Relaxed structures: I-42d AgInSe2(110) on F-43m CdSe(110)

1 cell of AgInSe2(110) on 2 of CdSe(110), with [1-1-1] along [1-1-2]; the film is strained by +3.8% and −0.3% in the plane and −2.2% along its normal. The learned potential PET-MAD placed the film on the substrate, for up to three pairs of terminations. DFT then relaxed up to 6 Å on each side of the interface, with the rest of the substrate held and the rest of the film rigid, and the same atoms of each slab alone.

The interface (11 Ag, 22 Cd, 11 In and 44 Se atoms), relaxed in r2SCAN+rVV10:
88
Lattice="4.3211 6.1109 0 -4.3211 6.1109 0 0 0 60.48" pbc="T T F"
Se -2.155 7.804 7.478
Se 2.166 7.804 7.478
Cd 0.005 0.479 8.21
Cd 0.005 6.59 8.21
Cd -2.156 3.071 9.703
Cd 2.165 3.071 9.703
Se 0.004 4.597 9.873
Se 0.004 10.708 9.873
Se -2.156 7.685 11.94
Se 2.165 7.685 11.94
Cd 0.005 0.041 12.029
Cd 0.005 6.152 12.029
Cd -2.161 3.055 14.135
Cd 2.161 3.055 14.135
Se 0 4.583 14.135
Se 0 10.694 14.135
Cd 0 0 16.295
Cd 0 6.111 16.295
Se -2.161 7.639 16.295
Se 2.161 7.639 16.295
Cd -2.16 3.055 18.456
Cd 2.16 3.055 18.456
Se 0 4.583 18.456
Se 0 10.694 18.456
Cd 0 0 20.616
Cd 0 6.111 20.616
Se -2.161 7.639 20.616
Se 2.161 7.639 20.616
Cd -2.161 3.055 22.777
Cd 2.161 3.055 22.777
Se 0 4.583 22.777
Se 0 10.694 22.777
Cd -4.314 6.104 24.938
Cd 0.006 6.123 24.919
Se -2.16 7.634 24.919
Se 2.169 7.644 24.948
Cd -2.149 3.099 27.077
Se 0.026 4.589 27.068
Cd -2.16 9.134 27.09
Se -0.013 10.698 27.11
Cd -0.082 6.09 29.234
Cd -4.239 6.162 29.231
Se 2.15 7.637 29.254
Se -2.137 7.685 29.253
In -2.054 3.107 31.362
Ag 2.094 3.089 31.374
Se -0.005 4.629 31.399
Se 0.026 10.654 31.388
Se 2.154 7.613 33.421
In -0.008 0.04 33.483
Ag -0.049 6.138 33.542
Se -2.198 7.645 33.516
In 2.123 3.085 35.599
Se -0.027 4.554 35.639
Ag 2.096 9.161 35.554
Se -0.053 10.694 35.566
In -0.025 6.133 37.708
Ag 4.292 6.136 37.713
Se -2.164 7.633 37.687
Se 2.113 7.639 37.723
Ag 2.134 3.086 39.821
Se -0.047 4.583 39.81
In 2.139 9.187 39.826
Se -0.001 10.688 39.848
In 4.296 6.133 41.947
Se 2.157 7.633 41.926
Ag -0.029 6.136 41.951
Se -2.208 7.639 41.962
Se -0.047 10.694 44.049
In 2.139 3.076 44.065
Se -0.001 4.578 44.087
Ag 2.134 9.197 44.059
In -0.025 6.133 46.185
Ag 4.292 6.136 46.19
Se -2.164 7.633 46.165
Se 2.113 7.639 46.201
Ag 2.162 3.083 48.321
Se -0.049 4.554 48.289
In 2.118 9.159 48.313
Se 0.022 10.709 48.316
In -4.247 6.205 50.399
Se 2.135 7.524 50.351
Se -2.016 7.552 50.419
Ag 0.06 5.723 50.669
Ag -1.94 3.524 51.86
In 2.079 3.565 51.866
Se 0.016 10.764 52.469
Se 0.101 4.572 53.002

The strained slab of I-42d AgInSe2(110) alone (11 Ag, 11 In and 22 Se atoms), relaxed in r2SCAN+rVV10:
44
Lattice="4.3211 6.1109 0 -4.3211 6.1109 0 0 0 35.84" pbc="T T F"
Se -0.146 4.563 6.864
Se -0.064 10.745 7.405
In -2.125 3.535 7.981
Ag 1.892 3.523 8.005
Ag -0.097 5.699 9.187
Se 1.984 7.533 9.441
In 4.221 6.188 9.467
Se -2.175 7.53 9.518
Ag 2.119 9.183 11.522
Se 0.013 4.556 11.584
In -2.157 9.16 11.556
Se -0.059 10.71 11.556
In -0.025 6.133 13.682
Ag 4.292 6.136 13.687
Se -2.164 7.633 13.661
Se 2.113 7.639 13.697
Ag 2.134 3.086 15.795
Se -0.047 4.583 15.784
In 2.139 9.187 15.8
Se -0.001 10.688 15.822
Ag -0.029 6.136 17.925
In 4.296 6.133 17.921
Se -2.208 7.639 17.936
Se 2.157 7.633 17.9
In 2.139 3.076 20.039
Ag 2.134 9.197 20.034
Se -0.047 10.694 20.023
Se -0.001 4.578 20.061
Se -2.164 7.633 22.139
In -0.025 6.133 22.159
Ag 4.292 6.136 22.164
Se 2.113 7.639 22.175
Ag 2.162 3.083 24.294
Se -0.049 4.554 24.262
In 2.118 9.159 24.287
Se 0.022 10.709 24.29
Se 2.135 7.524 26.325
In -4.247 6.205 26.373
Se -2.016 7.552 26.392
Ag 0.06 5.723 26.643
Ag -1.94 3.524 27.834
In 2.079 3.565 27.84
Se 0.016 10.764 28.443
Se 0.101 4.572 28.976
